Relaxed structures from a DFT study of these cases:
- MoCl5 adsorbed on a full inhibitor layer of benzotriazole (bound by benzotriazole + OH* → C6H4N3* + H2O; 2.1 per nm²) on amorphous SiO2 with 4.1 OH per nm²
- the reaction O-H* + MoCl5 → O-MoCl4* + HCl at a full inhibitor layer of benzotriazole (bound by benzotriazole + OH* → C6H4N3* + H2O; 2.1 per nm²) on amorphous SiO2 with 4.1 OH per nm²
- the reaction [C6H4N3]* + MoCl5 → Cl* + [C6H4N3]MoCl4 at a full inhibitor layer of benzotriazole (bound by benzotriazole + OH* → C6H4N3* + H2O; 2.1 per nm²) on amorphous SiO2 with 4.1 OH per nm²
- MoCl5 adsorbed on a full inhibitor layer of benzotriazole (bound by benzotriazole + OH* → C6H4N3* + H2O; 2.1 per nm²), less one molecule per cell, on amorphous SiO2 with 4.1 OH per nm²
- the reaction O-H* + MoCl5 → O-MoCl4* + HCl at a full inhibitor layer of benzotriazole (bound by benzotriazole + OH* → C6H4N3* + H2O; 2.1 per nm²), less one molecule per cell, on amorphous SiO2 with 4.1 OH per nm²
- the reaction [C6H4N3]* + MoCl5 → Cl* + [C6H4N3]MoCl4 at a full inhibitor layer of benzotriazole (bound by benzotriazole + OH* → C6H4N3* + H2O; 2.1 per nm²), less one molecule per cell, on amorphous SiO2 with 4.1 OH per nm²

They can include metastable forms and reference structures, such as a clean host or a free molecule. Learned potentials proposed many of the starting structures, and made any amorphous part.

A slab (C6ClH14N3O58Si29), relaxed in r2SCAN+rVV10 with the first 34 atoms held:
111
Lattice="12.0481 0 0 -0.1842 12.0409 0 0 0 30" pbc="T T F"
H 6.495 8.504 6
H 1.397 2.37 6.221
H 5.891 4.253 6.189
H 11.44 11.547 6.235
O 0.269 11.591 6.618
O 0.771 2.226 6.933
O 8.161 3.645 7.092
H 10.633 4.226 7.212
Si 6.606 3.958 7.436
Si 6.571 8.685 7.449
Si 0.771 0.764 7.654
O 7.192 10.182 7.744
H 2.94 4.14 7.884
Si 9.444 3.98 8.027
O 5.941 2.668 8.148
O 7.549 7.546 8.092
O 5.076 8.57 8.086
O 2.237 0.405 8.21
O 6.488 5.182 8.481
O 9.145 0.083 8.704
O 11.695 0.874 8.784
O 9.067 5.368 8.81
O 3.884 10.753 8.875
O 9.703 2.679 8.951
Si 7.654 6.183 8.968
Si 7.948 10.878 9.001
Si 3.326 0.06 9.346
Si 10.2 1.178 9.301
Si 4.285 9.267 9.312
O 8.806 9.659 9.647
O 2.968 8.441 9.835
O 6.863 11.426 10.101
O 5.329 9.28 10.562
O 2.308 11.819 10.685
Si 3.007 4.296 9.332
O 3 5.892 9.47
O 4.469 1.165 9.659
Si 5.363 2.515 9.669
O 4.375 3.744 9.987
O 1.791 3.607 10.159
O 7.297 6.461 10.517
Si 2.853 7.025 10.579
O 6.521 2.622 10.811
O 10.339 1.1 10.904
Si 9.211 9.481 11.21
O 1.415 6.803 11.305
O 10.7 9.999 11.481
O 11.71 3.29 11.559
O 4.14 7.031 11.58
Si 1.28 3.32 11.671
O 9.015 7.963 11.719
Si 7.105 11.468 11.716
O 9.017 3.166 11.8
Si 10.436 2.364 11.922
Si 7.662 7.105 11.94
Si 4.965 8.406 11.917
Si 7.578 2.426 12.033
Si 2.008 0.294 12.134
O 7.927 0.853 12.071
O 8.199 10.361 12.088
O 1.939 1.927 12.213
O 0.337 11.79 12.363
O 6.405 7.971 12.52
O 1.683 4.576 12.657
O 5.877 11.231 12.74
Si 1.185 6.129 12.765
Si 11.426 10.584 12.799
O 3.955 9.247 12.852
O 7.987 5.963 13.033
O 0.226 9.316 13.343
O 2.77 11.642 13.255
O 10.739 1.812 13.402
O 11.725 6.144 13.391
O 7.066 2.768 13.529
O 1.956 7.177 13.757
Si 3.367 10.296 13.942
O 10.375 11.232 13.867
Si 1.164 8.484 14.367
Si 5.985 11.228 14.4
Si 10.277 0.686 14.461
Si 8.533 5.865 14.533
O 9.012 4.365 14.835
O 6.251 0.699 14.9
O 8.77 1.038 14.856
Si 7.36 1.869 14.89
Si 11.283 6.562 14.918
O 9.704 6.924 14.883
O 2.269 9.533 14.874
O 4.557 10.687 14.935
O 7.192 10.335 14.961
H 7.095 9.377 15.108
O 0.13 7.818 15.44
H 9.712 4.258 15.494
N 7.15 6.286 15.585
N 6.67 7.517 15.767
O 11.414 5.3 15.942
Cl 11.46 0.894 16.108
H 0.228 4.916 16.118
N 6.397 5.3 16.071
O 7.221 2.706 16.239
H 6.949 3.649 16.177
C 5.517 7.318 16.442
C 5.344 5.92 16.625
H 4.695 9.297 16.818
C 4.572 8.232 16.943
C 4.222 5.39 17.284
H 4.107 4.322 17.419
C 3.477 7.698 17.575
C 3.301 6.298 17.742
H 2.715 8.364 17.963
H 2.417 5.948 18.263
